Relaxed crystal structures

Li3DySb2 (P-3m1), relaxed in r2SCAN:
{"group": "P-3m1", "cell": {"a": 4.532, "c": 7.177}, "sites": [["Li", "1a", 0, 0, 0], ["Li", "2d", "1/3", "2/3", 0.1474], ["Dy", "1b", 0, 0, 0.5], ["Sb", "2d", "1/3", "2/3", 0.7476]]}

NaCdSb (F-43m), relaxed in r2SCAN:
{"group": "F-43m", "cell": {"a": 6.939}, "sites": [["Sb", "4a", 0, 0, 0], ["Na", "4d", 0.75, 0.75, 0.75], ["Cd", "4c", 0.25, 0.25, 0.25]]}

NaHgSb (F-43m), relaxed in r2SCAN:
{"group": "F-43m", "cell": {"a": 6.942}, "sites": [["Sb", "4a", 0, 0, 0], ["Na", "4d", 0.75, 0.75, 0.75], ["Hg", "4c", 0.25, 0.25, 0.25]]}

NaLiHg2Sb2 (P-4m2), relaxed in r2SCAN:
{"group": "P-4m2", "cell": {"a": 4.819, "c": 6.837}, "sites": [["Hg", "1a", 0, 0, 0], ["Li", "1b", 0.5, 0.5, 0], ["Hg", "1c", 0.5, 0.5, 0.5], ["Na", "1d", 0, 0, 0.5], ["Sb", "2g", 0, 0.5, 0.239]]}

Na2MgHgSb2 (P-4m2), relaxed in r2SCAN:
{"group": "P-4m2", "cell": {"a": 4.909, "c": 6.919}, "sites": [["Mg", "1a", 0, 0, 0], ["Na", "1b", 0.5, 0.5, 0], ["Hg", "1c", 0.5, 0.5, 0.5], ["Na", "1d", 0, 0, 0.5], ["Sb", "2g", 0, 0.5, 0.2448]]}

Li2BaCdSb2 (P3m1), relaxed in r2SCAN:
{"group": "P3m1", "cell": {"a": 4.789, "c": 8.214}, "sites": [["Ba", "1a", 0, 0, 0.5], ["Li", "1a", 0, 0, 0.0521], ["Li", "1b", "1/3", "2/3", 0.1411], ["Cd", "1c", "2/3", "1/3", 0.8739], ["Sb", "1b", "1/3", "2/3", 0.7647], ["Sb", "1c", "2/3", "1/3", 0.2255]]}

Li2BaHgSb2 (P3m1), relaxed in r2SCAN:
{"group": "P3m1", "cell": {"a": 4.782, "c": 8.202}, "sites": [["Ba", "1a", 0, 0, 0.5], ["Li", "1a", 0, 0, 0.0382], ["Li", "1b", "1/3", "2/3", 0.1507], ["Hg", "1c", "2/3", "1/3", 0.8765], ["Sb", "1b", "1/3", "2/3", 0.766], ["Sb", "1c", "2/3", "1/3", 0.2304]]}

Na2BaHgSb2 (P3m1), relaxed in r2SCAN:
{"group": "P3m1", "cell": {"a": 5.049, "c": 8.15}, "sites": [["Ba", "1a", 0, 0, 0.5], ["Na", "1a", 0, 0, 0.0125], ["Na", "1b", "1/3", "2/3", 0.155], ["Hg", "1c", "2/3", "1/3", 0.8735], ["Sb", "1b", "1/3", "2/3", 0.7543], ["Sb", "1c", "2/3", "1/3", 0.2383]]}

Na2SrHgSb2 (P3m1), relaxed in PBEsol:
{"group": "P3m1", "cell": {"a": 4.956, "c": 7.716}, "sites": [["Sr", "1a", 0, 0, 0.5], ["Na", "1a", 0, 0, 0.0148], ["Na", "1b", "1/3", "2/3", 0.1686], ["Hg", "1c", "2/3", "1/3", 0.8708], ["Sb", "1b", "1/3", "2/3", 0.741], ["Sb", "1c", "2/3", "1/3", 0.2577]]}
